Relaxed surfaces of FeTiSbO6 (P42nm)

Miller indices refer to the conventional cell with roughly a = 4.7 Å, c = 9.0 Å. A slab's termination, or an adsorbate's site, needn't be the most stable one. Unless it was free, the lattice is the bulk crystal's, which may come from another functional.

A (110) slab with CO added as an adsorbate (1 C, 12 Fe, 73 O, 12 Sb and 12 Ti atoms), relaxed in r2SCAN with the first 66 atoms held:
110
Lattice="9.1055 0 0 0 13.1027 0 0 0 23.8508" pbc="T T F"
O 2.994 3.272 6.147
O 6.108 3.274 6.121
O 2.993 9.824 6.147
O 6.108 9.825 6.121
O 9.068 3.277 6.172
O 9.068 9.828 6.172
O 4.544 1.214 7.223
O 7.56 1.23 7.214
Fe 4.545 3.276 7.198
Ti 7.51 3.276 7.169
O 4.543 5.339 7.223
O 7.559 5.322 7.213
O 4.544 7.765 7.223
O 7.56 7.781 7.214
Fe 4.545 9.828 7.198
Ti 7.51 9.828 7.169
O 4.543 11.891 7.223
O 7.559 11.873 7.213
O 1.559 1.218 7.276
O 1.562 5.333 7.276
O 1.559 7.77 7.276
O 1.562 11.884 7.276
Sb 1.507 3.276 7.36
Sb 1.507 9.827 7.36
Fe 0.003 0.001 7.499
Ti 2.985 0 7.549
Sb 6.065 0.001 7.468
Fe 0.003 6.552 7.499
Ti 2.985 6.551 7.549
Sb 6.065 6.552 7.468
O 0.054 3.276 8.706
O 2.983 3.276 8.736
O 6.108 3.276 8.702
O 0.054 9.827 8.706
O 2.983 9.827 8.736
O 6.108 9.827 8.702
O 3.033 0 9.368
O 6.112 0 9.392
O 9.1 0.001 9.403
O 3.033 6.551 9.368
O 6.112 6.551 9.392
O 9.1 6.552 9.403
Sb 1.512 0 10.674
Fe 4.604 0.001 10.674
Ti 7.579 0 10.675
O 1.587 1.934 10.676
O 7.587 1.931 10.677
O 4.55 1.981 10.675
Fe 0.031 3.276 10.675
Ti 3.055 3.276 10.675
Sb 6.099 3.276 10.675
O 1.585 4.617 10.675
O 4.55 4.573 10.675
O 7.588 4.621 10.676
Sb 1.512 6.551 10.674
Fe 4.604 6.552 10.674
Ti 7.579 6.552 10.675
O 1.587 8.485 10.676
O 4.55 8.532 10.675
O 7.587 8.482 10.677
Fe 0.031 9.827 10.675
Ti 3.055 9.828 10.675
Sb 6.099 9.828 10.675
O 4.55 11.124 10.675
O 1.585 11.169 10.675
O 7.588 11.173 10.676
O 6.105 0.001 11.946
O 9.101 6.552 11.948
O 3.043 0 11.964
O 9.102 0.001 11.959
O 3.031 6.551 11.986
O 6.113 6.552 11.961
O 0.054 3.289 12.646
O 2.989 3.291 12.617
O 0.054 9.811 12.646
O 2.989 9.813 12.616
O 6.106 3.283 12.65
O 6.106 9.819 12.65
Ti 2.988 -0.001 13.779
Fe 0.004 6.555 13.849
Ti 2.986 6.55 13.803
Fe 0.006 0.004 13.915
Sb 6.054 0.001 13.863
Sb 6.068 6.553 13.884
O 1.59 1.229 14.046
Sb 1.511 3.279 13.985
Sb 1.511 9.824 13.985
O 1.592 11.873 14.042
O 4.543 1.217 14.12
O 7.536 1.236 14.118
O 1.56 5.334 14.085
O 4.545 5.341 14.132
O 7.561 5.321 14.144
O 1.559 7.769 14.086
O 4.546 7.764 14.132
O 7.562 7.783 14.146
O 4.541 11.888 14.121
O 7.534 11.867 14.114
Fe 4.545 3.277 14.153
Ti 7.507 3.275 14.176
Fe 4.544 9.826 14.154
Ti 7.506 9.83 14.176
O 9.071 3.243 15.178
O 2.993 3.277 15.207
O 6.109 3.274 15.232
O 2.992 9.822 15.207
O 6.109 9.827 15.233
O 9.071 9.865 15.178
C 0.023 13.066 16.272
O 9.079 13.03 17.39

A (110) slab with CO added as an adsorbate (1 C, 12 Fe, 73 O, 12 Sb and 12 Ti atoms), relaxed in r2SCAN with the first 66 atoms held:
110
Lattice="9.1055 0 0 0 13.1027 0 0 0 23.8508" pbc="T T F"
O 2.994 3.272 6.147
O 6.108 3.274 6.121
O 2.993 9.824 6.147
O 6.108 9.825 6.121
O 9.068 3.277 6.172
O 9.068 9.828 6.172
O 4.544 1.214 7.223
O 7.56 1.23 7.214
Fe 4.545 3.276 7.198
Ti 7.51 3.276 7.169
O 4.543 5.339 7.223
O 7.559 5.322 7.213
O 4.544 7.765 7.223
O 7.56 7.781 7.214
Fe 4.545 9.828 7.198
Ti 7.51 9.828 7.169
O 4.543 11.891 7.223
O 7.559 11.873 7.213
O 1.559 1.218 7.276
O 1.562 5.333 7.276
O 1.559 7.77 7.276
O 1.562 11.884 7.276
Sb 1.507 3.276 7.36
Sb 1.507 9.827 7.36
Fe 0.003 0.001 7.499
Ti 2.985 0 7.549
Sb 6.065 0.001 7.468
Fe 0.003 6.552 7.499
Ti 2.985 6.551 7.549
Sb 6.065 6.552 7.468
O 0.054 3.276 8.706
O 2.983 3.276 8.736
O 6.108 3.276 8.702
O 0.054 9.827 8.706
O 2.983 9.827 8.736
O 6.108 9.827 8.702
O 3.033 0 9.368
O 6.112 0 9.392
O 9.1 0.001 9.403
O 3.033 6.551 9.368
O 6.112 6.551 9.392
O 9.1 6.552 9.403
Sb 1.512 0 10.674
Fe 4.604 0.001 10.674
Ti 7.579 0 10.675
O 1.587 1.934 10.676
O 7.587 1.931 10.677
O 4.55 1.981 10.675
Fe 0.031 3.276 10.675
Ti 3.055 3.276 10.675
Sb 6.099 3.276 10.675
O 1.585 4.617 10.675
O 4.55 4.573 10.675
O 7.588 4.621 10.676
Sb 1.512 6.551 10.674
Fe 4.604 6.552 10.674
Ti 7.579 6.552 10.675
O 1.587 8.485 10.676
O 4.55 8.532 10.675
O 7.587 8.482 10.677
Fe 0.031 9.827 10.675
Ti 3.055 9.828 10.675
Sb 6.099 9.828 10.675
O 4.55 11.124 10.675
O 1.585 11.169 10.675
O 7.588 11.173 10.676
O 9.104 0.002 11.937
O 9.1 6.553 11.949
O 3.033 0.001 11.968
O 6.116 0.002 11.969
O 3.032 6.552 11.985
O 6.112 6.553 11.96
O 0.055 3.283 12.647
O 2.984 3.284 12.616
O 6.107 3.285 12.65
O 0.056 9.817 12.647
O 2.984 9.821 12.616
O 6.107 9.818 12.65
Fe 0.009 0.003 13.832
Ti 2.993 0 13.783
Ti 2.985 6.55 13.803
Sb 6.069 0 13.915
Fe 0.002 6.555 13.851
Sb 6.066 6.553 13.883
Sb 1.509 3.274 13.992
Sb 1.51 9.83 13.991
O 1.562 1.22 14.07
O 4.532 1.214 14.098
O 7.575 1.233 14.113
Fe 4.545 3.273 14.144
O 1.561 5.335 14.081
O 4.545 5.339 14.134
O 7.556 5.321 14.147
O 1.562 7.77 14.084
O 4.547 7.767 14.136
Fe 4.545 9.832 14.143
O 1.563 11.884 14.068
O 4.531 11.89 14.096
O 7.576 11.871 14.105
Ti 7.513 3.268 14.177
O 7.557 7.785 14.15
Ti 7.513 9.837 14.176
O 6.109 3.237 15.232
O 2.996 3.272 15.206
O 9.068 3.274 15.181
O 2.997 9.829 15.206
O 9.069 9.834 15.181
O 6.109 9.87 15.233
C 6.074 13.074 16.411
O 6.095 13.047 17.529

A (110) slab with CO added as an adsorbate (1 C, 12 Fe, 73 O, 12 Sb and 12 Ti atoms), relaxed in r2SCAN with the first 66 atoms held:
110
Lattice="9.1055 0 0 0 13.1027 0 0 0 23.8508" pbc="T T F"
O 2.994 3.272 6.147
O 6.108 3.274 6.121
O 2.993 9.824 6.147
O 6.108 9.825 6.121
O 9.068 3.277 6.172
O 9.068 9.828 6.172
O 4.544 1.214 7.223
O 7.56 1.23 7.214
Fe 4.545 3.276 7.198
Ti 7.51 3.276 7.169
O 4.543 5.339 7.223
O 7.559 5.322 7.213
O 4.544 7.765 7.223
O 7.56 7.781 7.214
Fe 4.545 9.828 7.198
Ti 7.51 9.828 7.169
O 4.543 11.891 7.223
O 7.559 11.873 7.213
O 1.559 1.218 7.276
O 1.562 5.333 7.276
O 1.559 7.77 7.276
O 1.562 11.884 7.276
Sb 1.507 3.276 7.36
Sb 1.507 9.827 7.36
Fe 0.003 0.001 7.499
Ti 2.985 0 7.549
Sb 6.065 0.001 7.468
Fe 0.003 6.552 7.499
Ti 2.985 6.551 7.549
Sb 6.065 6.552 7.468
O 0.054 3.276 8.706
O 2.983 3.276 8.736
O 6.108 3.276 8.702
O 0.054 9.827 8.706
O 2.983 9.827 8.736
O 6.108 9.827 8.702
O 3.033 0 9.368
O 6.112 0 9.392
O 9.1 0.001 9.403
O 3.033 6.551 9.368
O 6.112 6.551 9.392
O 9.1 6.552 9.403
Sb 1.512 0 10.674
Fe 4.604 0.001 10.674
Ti 7.579 0 10.675
O 1.587 1.934 10.676
O 7.587 1.931 10.677
O 4.55 1.981 10.675
Fe 0.031 3.276 10.675
Ti 3.055 3.276 10.675
Sb 6.099 3.276 10.675
O 1.585 4.617 10.675
O 4.55 4.573 10.675
O 7.588 4.621 10.676
Sb 1.512 6.551 10.674
Fe 4.604 6.552 10.674
Ti 7.579 6.552 10.675
O 1.587 8.485 10.676
O 4.55 8.532 10.675
O 7.587 8.482 10.677
Fe 0.031 9.827 10.675
Ti 3.055 9.828 10.675
Sb 6.099 9.828 10.675
O 4.55 11.124 10.675
O 1.585 11.169 10.675
O 7.588 11.173 10.676
O 9.101 -0.001 11.95
O 6.116 6.55 11.946
O 9.091 6.55 11.935
O 3.027 6.549 11.992
O 3.031 13.101 11.985
O 6.111 13.101 11.961
O 0.047 3.259 12.645
O 2.982 3.259 12.618
O 0.047 9.841 12.645
O 2.982 9.843 12.618
O 6.106 3.268 12.65
O 6.106 9.834 12.65
Fe 9.096 6.55 13.828
Ti 2.985 13.097 13.802
Fe 0.002 0 13.852
Sb 6.063 -0.001 13.884
Ti 2.968 6.547 13.857
Sb 6.066 6.55 13.863
Sb 1.503 3.269 13.985
O 1.532 5.324 14.039
O 1.528 7.774 14.037
Sb 1.502 9.827 13.985
O 1.561 1.215 14.089
O 4.542 1.212 14.134
O 7.558 1.227 14.144
Fe 4.544 3.276 14.144
O 4.557 5.331 14.1
O 7.555 5.317 14.13
O 4.559 7.771 14.095
O 7.556 7.781 14.132
Fe 4.544 9.82 14.143
O 1.563 11.881 14.089
O 4.539 11.888 14.136
O 7.556 11.872 14.146
Ti 7.507 3.275 14.182
Ti 7.507 9.827 14.183
O 2.989 3.306 15.204
O 6.104 3.272 15.231
O 9.067 3.276 15.18
O 2.989 9.782 15.204
O 6.102 9.819 15.231
O 9.067 9.823 15.181
C 2.996 6.582 16.264
O 3.022 6.612 17.384

A (110) slab with CO added as an adsorbate (1 C, 12 Fe, 73 O, 12 Sb and 12 Ti atoms), relaxed in r2SCAN with the first 66 atoms held:
110
Lattice="9.1055 0 0 0 13.1027 0 0 0 23.8508" pbc="T T F"
O 2.994 3.272 6.147
O 6.108 3.274 6.121
O 2.993 9.824 6.147
O 6.108 9.825 6.121
O 9.068 3.277 6.172
O 9.068 9.828 6.172
O 4.544 1.214 7.223
O 7.56 1.23 7.214
Fe 4.545 3.276 7.198
Ti 7.51 3.276 7.169
O 4.543 5.339 7.223
O 7.559 5.322 7.213
O 4.544 7.765 7.223
O 7.56 7.781 7.214
Fe 4.545 9.828 7.198
Ti 7.51 9.828 7.169
O 4.543 11.891 7.223
O 7.559 11.873 7.213
O 1.559 1.218 7.276
O 1.562 5.333 7.276
O 1.559 7.77 7.276
O 1.562 11.884 7.276
Sb 1.507 3.276 7.36
Sb 1.507 9.827 7.36
Fe 0.003 0.001 7.499
Ti 2.985 0 7.549
Sb 6.065 0.001 7.468
Fe 0.003 6.552 7.499
Ti 2.985 6.551 7.549
Sb 6.065 6.552 7.468
O 0.054 3.276 8.706
O 2.983 3.276 8.736
O 6.108 3.276 8.702
O 0.054 9.827 8.706
O 2.983 9.827 8.736
O 6.108 9.827 8.702
O 3.033 0 9.368
O 6.112 0 9.392
O 9.1 0.001 9.403
O 3.033 6.551 9.368
O 6.112 6.551 9.392
O 9.1 6.552 9.403
Sb 1.512 0 10.674
Fe 4.604 0.001 10.674
Ti 7.579 0 10.675
O 1.587 1.934 10.676
O 7.587 1.931 10.677
O 4.55 1.981 10.675
Fe 0.031 3.276 10.675
Ti 3.055 3.276 10.675
Sb 6.099 3.276 10.675
O 1.585 4.617 10.675
O 4.55 4.573 10.675
O 7.588 4.621 10.676
Sb 1.512 6.551 10.674
Fe 4.604 6.552 10.674
Ti 7.579 6.552 10.675
O 1.587 8.485 10.676
O 4.55 8.532 10.675
O 7.587 8.482 10.677
Fe 0.031 9.827 10.675
Ti 3.055 9.828 10.675
Sb 6.099 9.828 10.675
O 4.55 11.124 10.675
O 1.585 11.169 10.675
O 7.588 11.173 10.676
O 9.101 0 11.947
O 3.032 -0.001 11.983
O 6.112 0 11.959
O 3.037 6.552 11.975
O 6.109 6.552 11.953
O 9.101 6.552 11.952
O 0.054 3.267 12.645
O 2.986 3.269 12.615
O 6.105 3.271 12.65
O 0.054 9.831 12.645
O 2.985 9.833 12.615
O 6.105 9.83 12.65
Fe 0.003 0.002 13.849
Ti 2.985 6.55 13.792
Ti 2.986 13.1 13.801
Sb 6.067 0.001 13.882
Fe 0.004 6.553 13.872
Sb 6.063 6.552 13.874
Sb 1.51 3.274 13.987
Sb 1.509 9.827 13.989
O 1.561 1.218 14.081
O 4.545 1.213 14.131
O 7.561 1.231 14.141
O 1.573 5.328 14.055
O 4.544 5.339 14.125
O 7.551 5.318 14.121
O 1.57 7.772 14.064
O 4.545 7.766 14.123
O 7.553 7.783 14.129
O 1.561 11.884 14.078
O 4.544 11.891 14.128
O 7.56 11.873 14.139
Fe 4.546 3.276 14.153
Ti 7.51 3.279 14.179
Fe 4.546 9.826 14.151
Ti 7.51 9.825 14.18
O 2.994 3.275 15.205
O 6.11 3.277 15.231
O 9.071 3.29 15.179
O 2.995 9.824 15.204
O 6.109 9.825 15.23
O 9.07 9.819 15.179
O 0.076 6.438 16.464
C 0.1 6.172 17.562

A (110) slab with CO added as an adsorbate (1 C, 12 Fe, 73 O, 12 Sb and 12 Ti atoms, net moment 0.6 μB), relaxed in r2SCAN with the first 66 atoms held:
110
Lattice="9.1055 0 0 0 13.1027 0 0 0 23.8508" pbc="T T F"
O 2.994 3.272 6.147
O 6.108 3.274 6.121
O 2.993 9.824 6.147
O 6.108 9.825 6.121
O 9.068 3.277 6.172
O 9.068 9.828 6.172
O 4.544 1.214 7.223
O 7.56 1.23 7.214
Fe 4.545 3.276 7.198
Ti 7.51 3.276 7.169
O 4.543 5.339 7.223
O 7.559 5.322 7.213
O 4.544 7.765 7.223
O 7.56 7.781 7.214
Fe 4.545 9.828 7.198
Ti 7.51 9.828 7.169
O 4.543 11.891 7.223
O 7.559 11.873 7.213
O 1.559 1.218 7.276
O 1.562 5.333 7.276
O 1.559 7.77 7.276
O 1.562 11.884 7.276
Sb 1.507 3.276 7.36
Sb 1.507 9.827 7.36
Fe 0.003 0.001 7.499
Ti 2.985 0 7.549
Sb 6.065 0.001 7.468
Fe 0.003 6.552 7.499
Ti 2.985 6.551 7.549
Sb 6.065 6.552 7.468
O 0.054 3.276 8.706
O 2.983 3.276 8.736
O 6.108 3.276 8.702
O 0.054 9.827 8.706
O 2.983 9.827 8.736
O 6.108 9.827 8.702
O 3.033 0 9.368
O 6.112 0 9.392
O 9.1 0.001 9.403
O 3.033 6.551 9.368
O 6.112 6.551 9.392
O 9.1 6.552 9.403
Sb 1.512 0 10.674
Fe 4.604 0.001 10.674
Ti 7.579 0 10.675
O 1.587 1.934 10.676
O 7.587 1.931 10.677
O 4.55 1.981 10.675
Fe 0.031 3.276 10.675
Ti 3.055 3.276 10.675
Sb 6.099 3.276 10.675
O 1.585 4.617 10.675
O 4.55 4.573 10.675
O 7.588 4.621 10.676
Sb 1.512 6.551 10.674
Fe 4.604 6.552 10.674
Ti 7.579 6.552 10.675
O 1.587 8.485 10.676
O 4.55 8.532 10.675
O 7.587 8.482 10.677
Fe 0.031 9.827 10.675
Ti 3.055 9.828 10.675
Sb 6.099 9.828 10.675
O 4.55 11.124 10.675
O 1.585 11.169 10.675
O 7.588 11.173 10.676
O 0.003 6.591 11.95
O 0 13.1 11.945
O 6.122 6.547 11.967
O 3.019 13.098 11.994
O 6.129 13.086 11.988
O 3.001 6.607 12.055
O 0.013 3.272 12.648
O 2.971 3.272 12.627
O 2.979 9.778 12.649
O 6.099 3.239 12.663
O 0.092 9.823 12.66
O 6.119 9.795 12.668
Ti 3.006 0.068 13.798
Ti 3.095 6.297 13.84
Fe 9.09 0.035 13.853
O 1.495 5.35 13.937
Fe 8.959 6.319 13.874
Sb 6.067 6.592 13.865
Sb 6.076 13.025 13.906
Sb 1.469 3.255 13.972
O 4.583 5.267 14.049
Sb 1.529 10.018 13.985
O 4.531 1.183 14.13
O 1.573 1.254 14.102
Fe 4.522 3.198 14.144
O 7.604 7.744 14.102
O 4.518 11.85 14.133
O 7.608 11.81 14.148
O 7.545 1.196 14.179
Ti 7.445 3.215 14.2
O 7.397 5.254 14.244
O 4.532 7.715 14.186
Fe 4.558 9.798 14.158
Ti 7.53 9.787 14.169
O 1.561 11.945 14.157
O 9.038 3.32 15.168
O 2.956 3.396 15.187
O 0.04 9.659 15.167
O 2.989 9.815 15.203
O 6.139 9.766 15.225
O 6.045 3.184 15.257
O 2.052 7.402 15.274
C 0.926 7.064 15.666
O 0.208 6.879 16.572

A (110) slab with CO added as an adsorbate (1 C, 12 Fe, 73 O, 12 Sb and 12 Ti atoms), relaxed in r2SCAN with the first 66 atoms held:
110
Lattice="9.1055 0 0 0 13.1027 0 0 0 23.8508" pbc="T T F"
O 2.994 3.272 6.147
O 6.108 3.274 6.121
O 2.993 9.824 6.147
O 6.108 9.825 6.121
O 9.068 3.277 6.172
O 9.068 9.828 6.172
O 4.544 1.214 7.223
O 7.56 1.23 7.214
Fe 4.545 3.276 7.198
Ti 7.51 3.276 7.169
O 4.543 5.339 7.223
O 7.559 5.322 7.213
O 4.544 7.765 7.223
O 7.56 7.781 7.214
Fe 4.545 9.828 7.198
Ti 7.51 9.828 7.169
O 4.543 11.891 7.223
O 7.559 11.873 7.213
O 1.559 1.218 7.276
O 1.562 5.333 7.276
O 1.559 7.77 7.276
O 1.562 11.884 7.276
Sb 1.507 3.276 7.36
Sb 1.507 9.827 7.36
Fe 0.003 0.001 7.499
Ti 2.985 0 7.549
Sb 6.065 0.001 7.468
Fe 0.003 6.552 7.499
Ti 2.985 6.551 7.549
Sb 6.065 6.552 7.468
O 0.054 3.276 8.706
O 2.983 3.276 8.736
O 6.108 3.276 8.702
O 0.054 9.827 8.706
O 2.983 9.827 8.736
O 6.108 9.827 8.702
O 3.033 0 9.368
O 6.112 0 9.392
O 9.1 0.001 9.403
O 3.033 6.551 9.368
O 6.112 6.551 9.392
O 9.1 6.552 9.403
Sb 1.512 0 10.674
Fe 4.604 0.001 10.674
Ti 7.579 0 10.675
O 1.587 1.934 10.676
O 7.587 1.931 10.677
O 4.55 1.981 10.675
Fe 0.031 3.276 10.675
Ti 3.055 3.276 10.675
Sb 6.099 3.276 10.675
O 1.585 4.617 10.675
O 4.55 4.573 10.675
O 7.588 4.621 10.676
Sb 1.512 6.551 10.674
Fe 4.604 6.552 10.674
Ti 7.579 6.552 10.675
O 1.587 8.485 10.676
O 4.55 8.532 10.675
O 7.587 8.482 10.677
Fe 0.031 9.827 10.675
Ti 3.055 9.828 10.675
Sb 6.099 9.828 10.675
O 4.55 11.124 10.675
O 1.585 11.169 10.675
O 7.588 11.173 10.676
O 9.105 0.026 11.941
O 0 6.527 11.939
O 3.015 0.023 11.99
O 6.137 0.052 12.007
O 3.014 6.528 11.988
O 6.136 6.501 12.007
O 2.982 9.83 12.63
O 6.166 3.277 12.683
O 9.084 3.271 12.729
O 0.054 9.829 12.656
O 6.105 9.828 12.655
O 3.079 3.27 12.782
Ti 2.975 6.575 13.798
Ti 2.975 13.086 13.799
Sb 6.067 0.029 13.927
Sb 1.494 3.278 13.896
Fe 4.705 3.282 13.921
Sb 6.068 6.523 13.932
Fe 9.097 6.556 13.851
Fe 9.103 13.097 13.852
Sb 1.505 9.826 14.001
O 1.583 1.3 14.085
O 1.586 5.253 14.083
O 4.502 7.723 14.119
O 1.57 7.755 14.102
Fe 4.535 9.829 14.135
O 1.575 11.899 14.105
O 4.513 11.933 14.129
O 4.515 1.297 14.162
O 7.584 1.292 14.193
Ti 7.475 3.277 14.229
O 4.511 5.25 14.162
O 7.599 5.256 14.182
O 7.574 7.763 14.153
Ti 7.507 9.826 14.179
O 7.566 11.893 14.157
O 6.076 3.283 15.237
O 3 9.826 15.209
O 6.091 9.821 15.215
O 9.064 9.829 15.184
O 0.043 3.273 15.387
O 2.207 3.275 15.809
C 1.016 3.273 16.411
O 0.759 3.27 17.567

A (110) slab (12 Fe, 72 O, 12 Sb and 12 Ti atoms), relaxed in r2SCAN with the first 66 atoms held:
108
Lattice="9.1055 0 0 0 13.1027 0 0 0 23.8508" pbc="T T F"
O 2.994 3.272 6.147
O 6.108 3.274 6.121
O 2.993 9.824 6.147
O 6.108 9.825 6.121
O 9.068 3.277 6.172
O 9.068 9.828 6.172
O 4.544 1.214 7.223
O 7.56 1.23 7.214
Fe 4.545 3.276 7.198
Ti 7.51 3.276 7.169
O 4.543 5.339 7.223
O 7.559 5.322 7.213
O 4.544 7.765 7.223
O 7.56 7.781 7.214
Fe 4.545 9.828 7.198
Ti 7.51 9.828 7.169
O 4.543 11.891 7.223
O 7.559 11.873 7.213
O 1.559 1.218 7.276
O 1.562 5.333 7.276
O 1.559 7.77 7.276
O 1.562 11.884 7.276
Sb 1.507 3.276 7.36
Sb 1.507 9.827 7.36
Fe 0.003 0.001 7.499
Ti 2.985 0 7.549
Sb 6.065 0.001 7.468
Fe 0.003 6.552 7.499
Ti 2.985 6.551 7.549
Sb 6.065 6.552 7.468
O 0.054 3.276 8.706
O 2.983 3.276 8.736
O 6.108 3.276 8.702
O 0.054 9.827 8.706
O 2.983 9.827 8.736
O 6.108 9.827 8.702
O 3.033 0 9.368
O 6.112 0 9.392
O 9.1 0.001 9.403
O 3.033 6.551 9.368
O 6.112 6.551 9.392
O 9.1 6.552 9.403
Sb 1.512 0 10.674
Fe 4.604 0.001 10.674
Ti 7.579 0 10.675
O 1.587 1.934 10.676
O 7.587 1.931 10.677
O 4.55 1.981 10.675
Fe 0.031 3.276 10.675
Ti 3.055 3.276 10.675
Sb 6.099 3.276 10.675
O 1.585 4.617 10.675
O 4.55 4.573 10.675
O 7.588 4.621 10.676
Sb 1.512 6.551 10.674
Fe 4.604 6.552 10.674
Ti 7.579 6.552 10.675
O 1.587 8.485 10.676
O 4.55 8.532 10.675
O 7.587 8.482 10.677
Fe 0.031 9.827 10.675
Ti 3.055 9.828 10.675
Sb 6.099 9.828 10.675
O 4.55 11.124 10.675
O 1.585 11.169 10.675
O 7.588 11.173 10.676
O 9.101 0.001 11.946
O 9.101 6.552 11.946
O 3.033 0.001 11.982
O 6.112 0 11.958
O 3.033 6.55 11.982
O 6.112 6.553 11.958
O 0.053 3.277 12.646
O 2.981 3.279 12.613
O 6.106 3.277 12.65
O 0.056 9.828 12.644
O 2.984 9.83 12.614
O 6.105 9.828 12.649
Fe 0.004 0.001 13.85
Ti 2.986 0.004 13.8
Ti 2.985 6.547 13.801
Sb 6.066 0.003 13.881
Fe 0.004 6.56 13.85
Sb 6.066 6.555 13.881
Sb 1.508 3.278 13.991
Sb 1.509 9.829 13.991
O 1.558 1.22 14.076
O 4.544 1.217 14.122
O 7.559 1.232 14.14
Fe 4.548 3.278 14.15
O 1.559 5.335 14.076
O 4.544 5.34 14.124
O 7.558 5.324 14.14
O 1.563 7.771 14.075
O 4.545 7.766 14.129
O 7.561 7.785 14.135
O 1.564 11.887 14.075
O 4.544 11.894 14.131
O 7.559 11.874 14.135
Ti 7.511 3.279 14.183
Fe 4.547 9.829 14.153
Ti 7.511 9.83 14.182
O 2.996 3.275 15.201
O 6.108 3.276 15.23
O 9.069 3.278 15.18
O 2.996 9.826 15.203
O 6.109 9.828 15.23
O 9.07 9.83 15.178

A (110) slab with H2O added as an adsorbate (12 Fe, 2 H, 73 O, 12 Sb and 12 Ti atoms), relaxed in r2SCAN with the first 66 atoms held:
111
Lattice="9.1055 0 0 0 13.1027 0 0 0 23.8508" pbc="T T F"
O 2.994 3.272 6.147
O 6.108 3.274 6.121
O 2.993 9.824 6.147
O 6.108 9.825 6.121
O 9.068 3.277 6.172
O 9.068 9.828 6.172
O 4.544 1.214 7.223
O 7.56 1.23 7.214
Fe 4.545 3.276 7.198
Ti 7.51 3.276 7.169
O 4.543 5.339 7.223
O 7.559 5.322 7.213
O 4.544 7.765 7.223
O 7.56 7.781 7.214
Fe 4.545 9.828 7.198
Ti 7.51 9.828 7.169
O 4.543 11.891 7.223
O 7.559 11.873 7.213
O 1.559 1.218 7.276
O 1.562 5.333 7.276
O 1.559 7.77 7.276
O 1.562 11.884 7.276
Sb 1.507 3.276 7.36
Sb 1.507 9.827 7.36
Fe 0.003 0.001 7.499
Ti 2.985 0 7.549
Sb 6.065 0.001 7.468
Fe 0.003 6.552 7.499
Ti 2.985 6.551 7.549
Sb 6.065 6.552 7.468
O 0.054 3.276 8.706
O 2.983 3.276 8.736
O 6.108 3.276 8.702
O 0.054 9.827 8.706
O 2.983 9.827 8.736
O 6.108 9.827 8.702
O 3.033 0 9.368
O 6.112 0 9.392
O 9.1 0.001 9.403
O 3.033 6.551 9.368
O 6.112 6.551 9.392
O 9.1 6.552 9.403
Sb 1.512 0 10.674
Fe 4.604 0.001 10.674
Ti 7.579 0 10.675
O 1.587 1.934 10.676
O 7.587 1.931 10.677
O 4.55 1.981 10.675
Fe 0.031 3.276 10.675
Ti 3.055 3.276 10.675
Sb 6.099 3.276 10.675
O 1.585 4.617 10.675
O 4.55 4.573 10.675
O 7.588 4.621 10.676
Sb 1.512 6.551 10.674
Fe 4.604 6.552 10.674
Ti 7.579 6.552 10.675
O 1.587 8.485 10.676
O 4.55 8.532 10.675
O 7.587 8.482 10.677
Fe 0.031 9.827 10.675
Ti 3.055 9.828 10.675
Sb 6.099 9.828 10.675
O 4.55 11.124 10.675
O 1.585 11.169 10.675
O 7.588 11.173 10.676
O 0.008 0.012 11.92
O 3.03 0.007 11.94
O 6.132 0.006 11.989
O 3.032 6.544 11.99
O 6.116 6.542 11.96
O 9.101 6.539 11.955
O 2.99 3.308 12.626
O 0.062 9.791 12.642
O 2.981 9.795 12.61
O 6.108 9.784 12.644
O 0.045 3.308 12.684
O 6.142 3.326 12.659
Ti 2.989 6.567 13.809
Fe 0.017 13.098 13.818
Ti 3.035 13.095 13.758
Sb 6.072 6.533 13.884
Fe 0.002 6.553 13.86
Sb 6.08 0.003 14.024
O 4.516 1.248 13.969
O 7.613 1.284 14.004
Sb 1.549 3.264 14.018
Sb 1.513 9.843 13.988
O 1.568 11.891 14.049
O 4.494 11.882 13.982
O 7.624 11.864 14.007
O 1.562 1.243 14.055
Ti 7.642 3.23 14.061
Fe 4.514 3.255 14.065
O 1.569 5.314 14.097
O 4.563 5.311 14.141
O 4.549 7.748 14.139
O 1.561 7.754 14.089
Fe 4.548 9.846 14.122
O 7.55 5.282 14.169
O 7.556 7.764 14.167
Ti 7.525 9.864 14.157
O 3.039 3.271 15.223
O 9.074 3.273 15.176
O 3.004 9.814 15.195
O 9.073 9.823 15.174
O 6.113 9.921 15.21
O 6.112 3.176 15.295
O 6.054 0.126 15.968
H 6.071 2.492 15.978
H 6.089 12.346 16.358
